Relaxed structures from a DFT study of Si on Ga's site at the As core of the 90° Shockley partial in GaAs (F-43m)

They can include metastable forms and reference structures, such as a clean host or a free molecule. Learned potentials proposed many of the starting structures, and made any amorphous part.

The defect in the dipole's cell (As288Ga287Si, charge -3), relaxed in r2SCAN:
576
Lattice="19.6274 -19.6999 0.0151 21.968 19.6999 -0.0305 0 0 16.0337" pbc="T T T"
As 20.426 -16.833 0.022
Ga 22.713 -15.998 0.019
As 15.65 -13.577 0.016
As 22.619 -13.539 0.013
Ga 17.97 -12.738 0.016
Ga 24.899 -12.671 0.004
As 10.972 -10.297 0.018
As 17.956 -10.272 0.013
As 24.877 -10.229 0.002
Ga 20.277 -9.445 0.009
As 20.32 -6.986 0.01
As 27.204 -6.976 -0.003
Ga 15.697 -6.156 0.004
Ga 22.639 -6.153 0.005
Ga 29.508 -6.18 0.003
Ga 8.601 -6.125 0.019
As 36.245 -3.789 0.035
As 8.512 -3.665 0.022
As 15.829 -3.696 0
As 22.76 -3.697 0.006
As 29.585 -3.742 0.011
Ga 3.823 -2.868 0.021
Ga 18.189 -2.878 0.005
Ga 25.082 -2.86 0.001
Ga 31.869 -2.9 0.03
As 32.293 -0.492 0.028
As 38.211 -0.456 0.008
As 18.524 -0.432 0.005
As 25.366 -0.41 -0.006
Ga 35.842 0.254 0.049
Ga 1.133 0.408 0.035
Ga 20.847 0.414 -0.005
Ga 27.699 0.421 -0.003
As 35.395 2.728 0.012
As 21.127 2.864 0.001
As 28.082 2.858 0.012
As 14.352 3.005 -0.007
Ga 23.46 3.7 0.006
Ga 37.692 3.654 -0.01
Ga 16.635 3.753 0.001
As 30.571 6.074 0.008
As 16.706 6.187 0.002
As 23.575 6.157 0
Ga 32.92 6.894 -0.004
Ga 19.002 6.991 -0.003
Ga 25.907 6.974 0.006
As 19.025 9.435 -0.003
As 25.945 9.436 -0.001
Ga 14.432 10.228 0.01
Ga 21.323 10.263 -0.006
Ga 28.274 10.252 0.006
As 14.409 12.657 0.031
As 21.29 12.713 -0.009
As 28.252 12.719 -0.005
Ga 16.691 13.486 0.007
Ga 23.589 13.541 -0.01
As 23.492 15.993 -0.015
Ga 18.86 16.794 -0.003
As 3.474 -0.416 0.088
Ga 7.918 0.401 0.062
Ga 30.493 3.58 0.058
Ga 13.881 0.622 0.276
Ga 11.64 0.615 1.311
Ga 12.179 -6.064 1.945
As 12.243 -3.578 1.856
As 10.962 2.938 1.9
Ga 8.702 7.033 1.946
As 16.962 -16.841 2.018
Ga 19.26 -16.002 2.023
As 19.158 -13.545 2.017
As 26.045 -13.495 1.992
Ga 14.453 -12.773 2.023
Ga 21.463 -12.72 2.014
As 14.46 -10.283 2.013
As 21.435 -10.263 2.011
As 28.312 -10.235 1.986
Ga 30.622 -9.468 1.994
Ga 9.818 -9.414 2.025
Ga 16.792 -9.448 2.019
Ga 23.737 -9.427 2.01
As 16.838 -6.977 2.023
As 23.771 -6.977 2.008
As 30.62 -7.044 1.995
As 9.832 -6.915 2.017
Ga 19.175 -6.16 2.017
Ga 26.079 -6.157 2
Ga 32.896 -6.195 2.042
As 5.039 -3.671 2.032
As 19.303 -3.7 2.024
As 26.177 -3.708 2
Ga 21.642 -2.864 2.013
Ga 28.484 -2.891 1.999
Ga 35.146 -2.869 2.034
Ga 14.684 -2.816 1.984
As 34.661 -0.499 2.03
As 21.924 -0.413 2.021
As 28.767 -0.448 1.976
Ga 17.492 0.405 2.036
Ga 24.265 0.427 2.005
Ga 39.316 0.404 1.991
As 31.702 2.726 2.046
As 4.237 2.874 2.008
As 17.706 2.863 2.006
As 24.599 2.874 2.014
Ga 34.142 3.513 2.006
Ga 20.009 3.693 2.009
Ga 26.97 3.682 2.036
Ga 6.489 3.762 1.966
Ga 13.204 3.83 1.97
As 34.094 6.034 1.998
As 20.123 6.149 2.002
As 27.069 6.149 2.013
As 13.265 6.249 1.998
Ga 29.431 6.922 2.029
Ga 15.571 6.994 2.005
Ga 22.432 6.983 2.005
As 15.582 9.427 2.009
As 22.474 9.441 2
As 29.46 9.417 2.007
Ga 17.876 10.24 2.005
Ga 24.788 10.271 2.002
As 17.846 12.678 2.005
As 24.768 12.731 1.998
Ga 20.126 13.522 1.998
Ga 27.086 13.567 2.001
As 20.033 15.968 1.994
Ga 22.304 16.811 1.99
As 22.006 19.267 1.999
As 32.885 -3.766 2.083
Ga 7.356 -2.793 2.069
As 15.202 -0.404 2.064
Ga 31.176 0.263 2.107
Ga 4.666 0.425 2.076
As 7.049 -0.336 2.21
As 11.751 -0.362 3.637
Ga 11.194 -2.755 3.917
Ga 35.916 0.359 3.88
Ga 9.852 3.816 3.929
As 9.844 6.248 3.943
As 20.432 -16.828 4.029
Ga 22.721 -15.996 4.029
As 15.678 -13.552 4.022
As 22.615 -13.543 4.02
Ga 17.993 -12.725 4.022
Ga 24.905 -12.713 4.011
As 10.98 -10.281 4.026
As 17.971 -10.264 4.019
As 24.868 -10.266 4.01
Ga 27.164 -9.455 3.997
Ga 13.301 -9.405 4.008
Ga 20.288 -9.442 4.017
As 20.33 -6.985 4.016
As 27.169 -7.024 4.004
As 13.323 -6.911 3.987
Ga 29.478 -6.284 3.997
Ga 22.645 -6.15 4.012
Ga 15.679 -6.119 4.026
Ga 8.68 -6.012 4.028
As 29.488 -3.876 3.987
As 36.265 -3.767 4.014
As 15.775 -3.651 4.037
As 22.768 -3.697 4.012
As 8.709 -3.5 4.036
Ga 3.801 -2.877 4.027
Ga 18.157 -2.857 4.026
Ga 25.089 -2.867 4.006
As 3.47 -0.421 4.03
As 25.358 -0.418 4.009
As 38.255 -0.435 4.004
Ga 1.15 0.417 4.017
Ga 20.834 0.416 4.049
Ga 27.692 0.369 3.978
As 28.144 2.816 4.026
As 35.438 2.812 4.002
As 14.274 2.873 3.959
As 21.133 2.867 4.015
As 7.57 3.005 3.997
Ga 16.571 3.682 4.002
Ga 23.464 3.705 4.014
Ga 37.74 3.684 3.99
As 16.676 6.136 4.004
As 30.596 6.059 4.044
As 23.585 6.167 4.007
Ga 32.936 6.917 4
Ga 12.135 7.039 4
Ga 18.978 6.958 4.005
Ga 25.917 6.996 4.008
As 19.015 9.406 4.003
As 12.131 9.465 4.001
As 25.967 9.464 4.003
Ga 14.437 10.238 4.008
Ga 21.311 10.248 4.004
Ga 28.304 10.296 4.002
As 14.419 12.667 4.013
As 21.284 12.7 4.001
As 28.312 12.782 3.998
Ga 16.701 13.498 4.007
Ga 23.581 13.532 4
As 23.478 15.985 3.997
Ga 18.884 16.809 3.998
Ga 31.728 -3.005 4.105
As 18.493 -0.412 4.09
Ga 14.048 0.396 4.051
Ga 30.589 3.548 4.064
Ga 8.079 0.617 4.296
As 31.27 -0.611 4.499
Ga 10.314 0.608 5.334
As 28.966 -0.571 5.827
As 34.917 -0.466 5.915
As 10.936 2.935 5.911
As 16.964 -16.833 6.038
Ga 19.266 -16.002 6.038
As 19.161 -13.543 6.032
As 26.041 -13.494 6.031
Ga 14.5 -12.721 6.023
Ga 21.465 -12.721 6.028
As 21.434 -10.264 6.024
As 14.482 -10.248 6.011
As 28.312 -10.242 6.001
Ga 30.614 -9.452 6.022
Ga 9.819 -9.408 6.028
Ga 16.812 -9.434 6.022
Ga 23.736 -9.431 6.014
As 16.855 -6.972 6.016
As 23.768 -6.982 6.017
As 30.615 -7.027 6.022
As 9.832 -6.912 6.031
Ga 32.918 -6.257 6.042
Ga 19.189 -6.157 6.02
Ga 26.076 -6.173 6.011
Ga 12.177 -6.062 6.012
As 5.015 -3.7 6.022
As 19.318 -3.702 6.017
As 26.164 -3.729 6.013
As 12.23 -3.572 6.01
Ga 28.47 -2.955 5.976
Ga 21.657 -2.867 6.018
Ga 35.117 -2.928 5.995
Ga 7.318 -2.813 6.021
As 21.972 -0.419 6.029
Ga 24.295 0.429 6.019
Ga 39.344 0.417 6.001
As 4.229 2.88 6.025
As 17.679 2.861 6.015
As 24.612 2.879 6.012
Ga 13.225 3.728 5.973
Ga 19.996 3.683 6.011
Ga 26.98 3.691 5.997
Ga 34.246 3.655 6.016
Ga 6.491 3.764 6.027
As 20.116 6.141 6.01
As 34.151 6.129 6.008
As 13.251 6.178 5.99
As 27.072 6.158 6.008
Ga 8.706 7.02 5.965
Ga 15.551 6.972 6.003
Ga 22.427 6.976 6.007
Ga 29.424 6.959 6.014
As 15.574 9.411 6.007
As 22.47 9.433 6.007
As 29.457 9.441 6.008
Ga 17.872 10.224 6.004
Ga 24.783 10.262 6.005
As 17.852 12.664 5.997
As 24.76 12.718 6.003
Ga 20.13 13.523 6.005
Ga 27.075 13.546 5.997
As 20.042 15.974 6.001
Ga 22.315 16.82 6.007
As 22.052 19.283 6.015
As 32.89 -3.835 6.07
Ga 14.639 -2.786 6.064
As 6.765 -0.401 6.102
Ga 4.486 0.416 6.07
Ga 17.307 0.416 6.086
As 31.916 2.784 6.082
As 14.916 -0.333 6.207
Ga 32.636 0.381 6.256
As 10.205 -0.387 7.641
Ga 10.82 -2.777 7.918
Ga 27.877 0.404 7.905
Ga 35.944 0.357 7.934
Ga 9.867 3.784 7.932
As 20.43 -16.828 8.05
Ga 22.716 -15.995 8.043
As 15.672 -13.548 8.036
As 22.621 -13.536 8.035
Ga 17.99 -12.722 8.038
Ga 24.901 -12.669 8.023
As 10.981 -10.269 8.038
As 17.967 -10.258 8.032
As 24.88 -10.226 8.021
Ga 13.312 -9.431 8.02
Ga 20.287 -9.437 8.029
Ga 27.184 -9.416 8.006
As 13.356 -6.953 7.996
As 20.329 -6.978 8.029
As 27.212 -6.973 8.015
Ga 29.52 -6.175 8.027
Ga 8.602 -6.123 8.038
Ga 15.704 -6.147 8.024
Ga 22.648 -6.148 8.025
As 36.258 -3.799 7.984
As 8.512 -3.664 8.041
As 15.832 -3.689 8.019
As 22.775 -3.691 8.026
As 29.579 -3.729 8.016
Ga 3.829 -2.868 8.044
Ga 18.193 -2.873 8.026
Ga 25.102 -2.853 8.014
As 18.528 -0.428 8.027
As 25.475 -0.412 7.971
As 38.26 -0.444 8.004
Ga 20.853 0.415 8.019
As 35.436 2.803 8.025
As 7.626 2.885 8.007
As 21.127 2.866 8.016
As 28.173 2.855 7.977
As 14.349 3.005 8.01
Ga 30.591 3.607 8.028
Ga 23.459 3.702 8.007
Ga 37.743 3.686 8.022
Ga 16.631 3.756 8.017
As 30.595 6.099 8.009
As 9.836 6.219 7.966
As 16.703 6.19 8.013
As 23.575 6.16 8.012
Ga 32.938 6.933 8.012
Ga 12.133 7.005 7.994
Ga 19 6.99 8.013
Ga 25.906 6.979 8.008
As 12.13 9.436 8.003
As 19.026 9.432 8.012
As 25.946 9.44 8.011
Ga 14.437 10.21 8.015
Ga 21.323 10.262 8.011
Ga 28.275 10.258 8.014
As 14.421 12.637 8.03
As 21.294 12.712 8.01
As 28.253 12.723 8.009
Ga 16.704 13.467 7.994
Ga 23.593 13.541 8.01
As 23.498 15.994 8.01
Ga 18.874 16.793 8
Ga 31.903 -3.012 8.136
As 3.488 -0.415 8.12
Ga 1.154 0.415 8.079
Ga 7.917 0.402 8.083
Ga 13.879 0.622 8.294
As 32.445 -0.626 8.525
Ga 11.639 0.615 9.329
As 34.719 -0.621 9.793
As 12.243 -3.576 9.876
As 10.962 2.937 9.918
As 19.158 -13.544 10.043
As 26.045 -13.494 10.012
Ga 14.453 -12.774 10.041
Ga 21.464 -12.717 10.037
As 14.461 -10.283 10.033
As 21.439 -10.26 10.032
As 28.307 -10.236 10.009
Ga 30.612 -9.467 10.022
Ga 9.819 -9.41 10.047
Ga 16.793 -9.448 10.038
Ga 23.743 -9.421 10.029
As 16.84 -6.976 10.043
As 23.782 -6.969 10.027
As 30.609 -7.04 10.03
As 9.833 -6.912 10.038
Ga 19.178 -6.158 10.036
Ga 12.18 -6.062 9.967
Ga 26.092 -6.146 10.02
As 19.311 -3.697 10.042
As 26.2 -3.694 10.019
Ga 35.133 -3.031 9.995
Ga 21.654 -2.859 10.029
Ga 28.517 -2.892 10.029
Ga 14.684 -2.815 10.002
As 21.966 -0.411 10.026
As 28.806 -0.443 9.981
Ga 24.33 0.422 9.988
Ga 39.285 0.405 10.033
As 4.239 2.874 10.031
As 17.705 2.868 10.021
As 24.611 2.874 10.002
Ga 34.121 3.52 10.024
Ga 20.009 3.697 10.023
Ga 26.978 3.679 9.985
Ga 6.489 3.763 9.987
Ga 13.204 3.828 9.988
As 34.091 6.039 10.013
As 27.073 6.148 10.004
As 13.265 6.246 10.016
As 20.121 6.152 10.019
Ga 29.427 6.942 10.019
Ga 8.701 7.032 9.967
Ga 15.572 6.989 10.019
Ga 22.432 6.984 10.017
As 15.583 9.419 10.022
As 22.473 9.441 10.018
As 29.459 9.43 10.016
Ga 17.875 10.238 10.016
Ga 24.788 10.269 10.017
As 17.844 12.677 10.011
As 24.769 12.729 10.017
Ga 20.125 13.52 10.012
Ga 27.087 13.565 10.02
As 20.028 15.967 10.006
Ga 22.3 16.812 10.009
As 21.984 19.268 10.024
As 16.963 -16.84 10.055
Ga 19.265 -16 10.054
Ga 32.917 -6.312 10.074
As 32.898 -3.909 10.139
As 5.04 -3.673 10.054
Ga 7.357 -2.794 10.09
As 15.202 -0.403 10.081
Ga 4.671 0.426 10.105
Ga 17.49 0.409 10.053
As 31.667 2.777 10.072
As 7.053 -0.337 10.233
Ga 31.097 0.357 10.278
As 11.752 -0.363 11.655
Ga 11.194 -2.755 11.936
Ga 9.853 3.813 11.947
As 15.644 -13.592 12.043
As 22.619 -13.537 12.04
Ga 17.968 -12.747 12.045
Ga 24.91 -12.7 12.031
As 10.976 -10.297 12.047
As 17.959 -10.282 12.038
As 24.881 -10.248 12.03
Ga 13.294 -9.417 12.03
Ga 20.28 -9.449 12.036
Ga 27.178 -9.423 12.018
As 20.331 -6.989 12.033
As 27.201 -6.98 12.025
As 13.321 -6.92 12.006
Ga 29.507 -6.194 12.035
Ga 15.675 -6.124 12.044
Ga 22.648 -6.147 12.03
Ga 8.679 -6.013 12.048
As 29.572 -3.755 12.035
As 36.254 -3.787 12.031
As 22.781 -3.692 12.028
Ga 3.795 -2.879 12.045
Ga 18.157 -2.858 12.04
Ga 25.106 -2.857 12.026
As 38.106 -0.459 11.974
As 3.456 -0.423 12.05
As 25.397 -0.407 12.02
Ga 35.676 0.274 12.037
Ga 1.13 0.412 12.041
Ga 20.848 0.415 12.048
Ga 27.727 0.435 11.982
As 35.364 2.742 12.014
As 14.277 2.873 11.976
As 21.139 2.867 12.023
As 28.089 2.871 12.017
As 7.572 3.003 12.015
Ga 37.692 3.638 12.02
Ga 16.573 3.685 12.019
Ga 23.472 3.701 12.014
As 16.676 6.139 12.024
As 30.567 6.103 12.048
As 9.843 6.244 11.961
As 23.588 6.163 12.017
Ga 32.925 6.896 12.027
Ga 12.134 7.033 12.018
Ga 18.977 6.963 12.023
Ga 25.921 6.986 12.013
As 19.01 9.414 12.022
As 12.13 9.456 12.019
As 25.968 9.456 12.016
Ga 14.445 10.202 12.035
Ga 21.309 10.249 12.021
Ga 28.302 10.293 12.019
As 21.277 12.701 12.02
As 28.312 12.779 12.017
Ga 16.698 13.481 12.019
Ga 23.577 13.53 12.018
As 23.47 15.983 12.016
Ga 18.865 16.799 12.005
As 20.436 -16.83 12.053
Ga 22.725 -15.992 12.051
As 15.775 -3.654 12.053
As 8.709 -3.502 12.055
Ga 31.849 -2.918 12.127
As 18.502 -0.412 12.099
Ga 14.049 0.396 12.068
Ga 30.488 3.623 12.056
As 14.432 12.617 12.056
As 32.246 -0.506 12.208
Ga 8.083 0.616 12.316
Ga 10.317 0.608 13.353
As 10.939 2.934 13.928
As 19.15 -13.555 14.048
As 26.042 -13.494 14.047
Ga 14.431 -12.804 14.044
Ga 21.458 -12.724 14.044
As 14.45 -10.307 14.028
As 21.435 -10.264 14.04
As 28.31 -10.242 14.017
Ga 16.784 -9.468 14.038
Ga 30.61 -9.452 14.034
Ga 9.817 -9.417 14.048
Ga 23.74 -9.421 14.03
As 16.841 -6.997 14.031
As 23.78 -6.966 14.034
As 30.612 -7.028 14.039
As 9.83 -6.919 14.049
Ga 19.177 -6.17 14.034
Ga 12.175 -6.067 14.029
Ga 26.091 -6.138 14.03
As 5.013 -3.704 14.038
As 19.311 -3.711 14.029
As 26.201 -3.682 14.035
As 12.23 -3.576 14.027
Ga 21.651 -2.872 14.029
Ga 28.527 -2.889 14.041
Ga 7.316 -2.815 14.037
As 21.966 -0.423 14.035
As 28.809 -0.407 14.016
Ga 24.285 0.432 14.021
Ga 39.235 0.38 14.002
As 4.233 2.878 14.041
As 17.684 2.861 14.03
As 24.593 2.88 14.029
Ga 34.11 3.437 14.048
Ga 13.228 3.726 13.99
Ga 20.004 3.683 14.025
Ga 26.948 3.7 14.033
Ga 6.494 3.764 14.043
As 34.067 5.984 14.027
As 20.118 6.142 14.026
As 13.254 6.174 14.007
As 27.061 6.162 14.029
Ga 8.705 7.02 13.981
Ga 15.554 6.968 14.029
Ga 22.431 6.972 14.023
Ga 29.411 6.959 14.045
As 15.576 9.406 14.042
As 22.47 9.43 14.023
As 29.452 9.44 14.031
Ga 17.868 10.235 14.027
Ga 24.785 10.254 14.021
As 17.837 12.677 14.03
As 24.758 12.712 14.018
Ga 20.118 13.526 14.023
Ga 27.073 13.541 14.015
As 20.02 15.976 14.019
Ga 22.295 16.82 14.019
As 21.985 19.278 14.014
As 16.939 -16.856 14.051
Ga 19.246 -16.016 14.051
Ga 32.913 -6.265 14.063
As 32.924 -3.863 14.089
Ga 35.162 -2.938 14.053
Ga 14.639 -2.787 14.079
As 34.724 -0.566 14.089
As 6.764 -0.403 14.117
Si 31.13 0.235 14.119
Ga 4.485 0.414 14.082
Ga 17.312 0.415 14.096
As 31.602 2.658 14.066
As 14.919 -0.334 14.221
As 10.207 -0.388 15.657
Ga 10.82 -2.779 15.934
Ga 9.868 3.784 15.947
Ga 13.301 -9.449 16.033
Ga 27.18 -9.418 16.02
As 13.351 -6.967 16.01
As 7.628 2.884 16.022
As 9.838 6.219 15.98
Ga 12.135 7.003 16.006
As 12.132 9.433 16.011
